Relaxed surfaces of Mg2InSbN4 (Pmn21)

Miller indices refer to the conventional cell with roughly a = 6.8 Å, b = 5.9 Å, c = 5.5 Å. A slab's termination, or an adsorbate's site, needn't be the most stable one. Unless it was free, the lattice is the bulk crystal's, which may come from another functional.

A (010) slab (4 In, 8 Mg, 16 N and 4 Sb atoms), relaxed in r2SCAN:
32
Lattice="5.4866 0 0 0 6.8316 0 0 0 24.2496" pbc="T T F"
N 3.425 1.79 7.201
N 3.425 5.042 7.201
Mg 5.411 1.722 7.395
Mg 5.411 5.109 7.395
In 2.767 0 8.135
N 0.759 3.416 8.094
Sb 2.768 3.416 8.1
N 0.583 0 8.258
N 3.312 3.416 10.056
N 3.481 0 10.225
Sb 5.464 0 10.19
In 5.482 3.416 10.163
N 0.668 1.609 11.137
Mg 2.763 1.719 11.12
Mg 2.763 5.113 11.12
N 0.668 5.222 11.137
Mg 0.02 1.697 13.13
N 3.411 1.807 13.113
N 3.411 5.025 13.113
Mg 0.02 5.134 13.13
N 0.738 3.416 14.025
In 2.739 0 14.086
Sb 2.72 3.416 14.06
N 0.569 0 14.194
N 3.326 3.416 15.992
Sb 0.024 0 16.149
In 0.023 3.416 16.115
N 3.502 0 16.156
Mg 2.668 1.694 16.854
Mg 2.668 5.138 16.854
N 0.681 1.626 17.048
N 0.681 5.206 17.048

A (110) slab (6 In, 12 Mg, 24 N and 6 Sb atoms), relaxed in r2SCAN:
48
Lattice="5.4866 0 0 0 9.0549 0 0 0 27.0289" pbc="T T F"
N 0.587 8.415 7.236
In 2.652 8.272 7.41
N 3.421 6.332 7.61
Mg 5.415 6.56 7.683
N 0.698 2.519 8.378
Mg 2.679 2.554 8.461
Sb 0.042 0.717 8.61
N 3.511 0.706 8.635
N 0.744 5.757 9.359
Sb 2.735 5.773 9.397
N 3.417 3.942 9.746
Mg 0.022 3.848 9.75
N 0.65 0.064 10.437
Mg 2.755 -0.001 10.532
N 3.313 7.054 10.826
In 0.01 7.122 10.899
N 0.574 3.316 11.728
In 2.745 3.26 11.696
Mg 0.021 1.309 11.984
N 3.406 1.234 12.069
N 0.661 6.414 12.838
Mg 2.756 6.492 12.766
N 3.483 4.6 13.214
Sb 5.475 4.566 13.166
N 0.74 0.624 13.815
Sb 2.732 0.659 13.863
N 3.405 7.866 14.191
Mg 0.013 7.788 14.263
Mg 2.764 3.915 15.045
N 0.662 3.991 14.96
N 3.317 1.909 15.301
In 0.001 1.964 15.333
In 2.754 7.157 16.13
N 0.57 7.225 16.203
Mg 0.012 5.225 16.497
N 3.393 5.161 16.592
N 0.674 1.282 17.283
Mg 2.765 1.376 17.279
Sb 5.478 8.506 17.632
N 3.487 8.522 17.67
N 0.768 4.519 18.394
Sb 2.786 4.508 18.419
Mg 5.423 2.671 18.568
N 3.441 2.706 18.651
Mg 2.672 7.719 19.346
N 0.678 7.947 19.419
In 5.395 6.007 19.619
N 3.33 5.864 19.793

A (120) slab (8 In, 16 Mg, 32 N and 8 Sb atoms), relaxed in r2SCAN:
64
Lattice="5.4866 0 0 0 14.8997 0 0 0 26.1491" pbc="T T F"
N 3.427 3.787 7.199
Mg 5.413 3.998 7.343
N 0.595 5.887 7.481
In 2.656 5.683 7.615
N 3.425 0.821 8.521
Mg 5.412 0.854 8.734
N 0.753 2.686 8.662
Sb 2.758 2.657 8.7
Sb 0.045 6.773 9.192
N 3.515 6.756 9.218
N 0.704 8.561 9.499
Mg 2.686 8.581 9.582
N 3.418 12.455 9.944
Mg 5.412 12.588 10.094
In 2.762 14.471 10.11
N 0.58 14.522 10.215
N 3.306 3.497 10.465
In 0.006 3.553 10.57
N 0.654 5.585 10.733
Mg 2.76 5.492 10.799
Mg 0.023 9.413 11.207
N 3.42 9.522 11.22
N 0.752 11.347 11.436
Sb 2.745 11.386 11.457
N 3.478 0.414 12.018
Sb 5.465 0.4 11.989
Mg 2.764 2.36 12.147
N 0.66 2.263 12.196
N 3.408 6.206 12.647
Mg 0.027 6.305 12.591
In 2.742 8.273 12.84
N 0.573 8.299 12.912
N 3.316 12.104 13.237
In 5.485 12.13 13.309
N 0.665 14.197 13.502
Mg 2.77 14.098 13.559
Mg 0.021 3.143 14.002
N 3.403 3.24 13.953
N 0.734 5.089 14.131
Sb 2.722 5.103 14.16
Sb 0.002 9.016 14.692
N 3.495 9.055 14.713
N 0.677 10.881 14.929
Mg 2.766 10.99 14.942
Mg 0.017 0.011 15.35
N 3.397 14.817 15.417
In 2.749 1.95 15.579
N 0.563 2.005 15.685
N 3.323 5.88 15.934
In 0.019 5.932 16.04
Mg 2.669 7.815 16.055
N 0.675 7.948 16.206
Mg 5.429 11.821 16.567
N 3.447 11.842 16.65
N 0.771 13.646 16.932
Sb 2.788 13.629 16.958
Sb 0.014 2.846 17.449
Mg 2.669 4.648 17.415
N 3.496 2.816 17.487
N 0.681 4.682 17.628
In 5.4 14.719 18.535
N 3.338 14.515 18.668
Mg 2.67 1.505 18.806
N 0.684 1.716 18.95

A (230) slab (12 In, 24 Mg, 48 N and 12 Sb atoms), relaxed in r2SCAN:
96
Lattice="5.4866 0 0 0 23.6921 0 0 0 26.3382" pbc="T T F"
N 3.425 3.233 7.215
N 0.592 5.352 7.218
Mg 5.411 3.46 7.329
In 2.654 5.167 7.377
N 0.75 2.329 8.807
Sb 2.755 2.305 8.848
N 3.512 6.442 8.827
Sb 0.043 6.454 8.798
N 3.421 12.274 8.85
N 3.422 0.461 8.912
N 0.7 8.266 8.868
Mg 2.68 8.298 8.943
Mg 5.415 12.487 8.975
N 0.595 14.392 8.975
Mg 5.409 0.521 9.118
In 2.66 14.212 9.114
Mg 0.023 9.362 10.434
N 3.416 9.463 10.434
N 0.743 11.317 10.42
N 3.304 3.368 10.489
N 0.652 5.472 10.477
Sb 2.736 11.334 10.471
In 0.004 3.436 10.585
Mg 2.758 5.389 10.555
Sb 0.047 15.432 10.598
N 3.516 15.417 10.617
In 2.76 23.12 10.65
N 0.577 23.182 10.746
N 0.704 17.24 10.758
Mg 2.688 17.263 10.846
N 3.415 21.103 10.756
Mg 5.411 21.246 10.883
N 3.311 12.294 12.131
Mg 0.025 6.435 12.219
In 2.738 8.415 12.206
In 0.006 12.344 12.202
N 0.651 14.395 12.244
Mg 2.762 2.457 12.304
N 3.407 6.343 12.289
N 0.57 8.457 12.265
Mg 2.766 14.319 12.334
N 3.475 0.51 12.434
Sb 5.462 0.491 12.404
N 0.658 2.365 12.365
Mg 0.021 18.25 12.376
N 3.418 18.362 12.386
N 0.75 20.198 12.382
Sb 2.744 20.236 12.395
N 0.732 5.427 13.904
Sb 2.719 5.445 13.934
Sb 0.001 9.392 13.943
Mg 0.019 3.479 14.034
N 3.401 3.571 13.974
N 3.494 9.43 13.956
N 0.675 11.266 13.952
Mg 2.764 11.378 13.962
Mg 0.022 15.309 14.004
N 0.663 23.286 14.049
N 3.395 15.234 14.094
In 2.75 17.285 14.136
N 3.313 21.172 14.074
In 5.482 21.214 14.132
Mg 2.768 23.193 14.119
N 0.568 17.334 14.207
Mg 2.668 8.382 15.456
Mg 5.431 12.365 15.493
N 3.32 6.446 15.592
N 0.672 8.526 15.582
N 3.447 12.388 15.58
In 0.016 6.509 15.689
N 0.773 14.212 15.721
Sb 2.79 14.197 15.741
Mg 0.015 0.548 15.783
In 2.747 2.501 15.753
N 0.561 2.568 15.85
N 3.395 0.464 15.861
N 3.486 18.312 15.918
Sb 5.479 18.295 15.867
N 0.673 20.166 15.904
Mg 2.766 20.266 15.904
Mg 2.666 5.416 17.22
In 5.404 15.416 17.225
N 0.679 5.475 17.426
N 3.338 15.237 17.363
Mg 2.672 17.141 17.363
Mg 5.424 21.331 17.395
Sb 0.012 3.631 17.49
N 3.493 3.608 17.531
N 0.678 17.355 17.488
N 3.443 21.362 17.471
N 0.768 23.187 17.511
Sb 2.786 23.175 17.54
In 5.397 0.77 18.961
Mg 2.668 2.477 19.009
N 3.335 0.584 19.12
N 0.682 2.704 19.123
